Relaxed crystal structures

K2V2S5 (C2/c), relaxed in r2SCAN+rVV10:
{"group": "C2/c", "cell": {"a": 10.019, "b": 7.389, "c": 11.58, "beta": 108.5}, "sites": [["K", "8f", 0.2857, 0.8348, 0.1835], ["V", "8f", 0.896, 0.8398, 0.0571], ["S", "8f", 1.0202, 0.1163, 0.1056], ["S", "8f", 0.6859, 0.9447, 0.0361], ["S", "4e", 0, 0.7225, 0.25]]}

BaV2S5 (Pmmn), relaxed in r2SCAN+rVV10:
{"group": "Pmmn", "origin": 2, "cell": {"a": 14.141, "b": 4.547, "c": 5.572}, "sites": [["Ba", "2b", 0.25, 0.75, 0.919], ["V", "4f", 0.4081, 0.25, 0.3879], ["S", "4f", 0.4066, 0.25, 0.015], ["S", "4f", 0.5709, 0.25, 0.4903], ["S", "2a", 0.25, 0.25, 0.5107]]}

BaVS3 (Cmcm), relaxed in r2SCAN+rVV10:
{"group": "Cmcm", "cell": {"a": 6.841, "b": 10.73, "c": 6.456}, "sites": [["Ba", "4c", 0, 0.7072, 0.25], ["V", "4c", 0, 0.0601, 0.25], ["S", "4c", 0, 0.2603, 0.25], ["S", "8e", 0.2255, 0, 0]]}

BaVS3 (Cmcm), relaxed in r2SCAN+U+rVV10:
{"group": "Cmcm", "cell": {"a": 6.859, "b": 10.731, "c": 6.472}, "sites": [["Ba", "4c", 0, 0.706, 0.25], ["V", "4c", 0, 0.0599, 0.25], ["S", "4c", 0, 0.2602, 0.25], ["S", "8e", 0.2261, 0, 0]]}

BeVS3 (C2221), relaxed in r2SCAN+rVV10:
{"group": "C222_1", "cell": {"a": 4.798, "b": 17.069, "c": 4.582}, "sites": [["Be", "4a", 0.6875, 0, 0], ["V", "4b", 0, 0.1156, 0.25], ["S", "4b", 0, 0.2338, 0.25], ["S", "4b", 0, 0.9354, 0.25], ["S", "4b", 0, 0.5837, 0.25]]}

ZnVS3 (C2221), relaxed in r2SCAN+rVV10:
{"group": "C222_1", "cell": {"a": 4.947, "b": 18.017, "c": 4.579}, "sites": [["Zn", "4a", 0.6763, 0, 0], ["V", "4b", 0, 0.1243, 0.25], ["S", "4b", 0, 0.2362, 0.25], ["S", "4b", 0, 0.9255, 0.25], ["S", "4b", 0, 0.5974, 0.25]]}

LiAlV2S6 (C2), relaxed in r2SCAN+rVV10:
{"group": "C2", "cell": {"a": 18.001, "b": 4.902, "c": 4.606, "beta": 88.48}, "sites": [["Al", "2a", 0, 0.705, 0], ["Li", "2b", 0, 0.3401, 0.5], ["V", "4c", 0.1234, 0.0298, 0.2636], ["S", "4c", 0.2354, 0.0348, 0.2538], ["S", "4c", 0.9274, 0.0273, 0.2357], ["S", "4c", 0.0949, 0.5368, 0.2397]]}
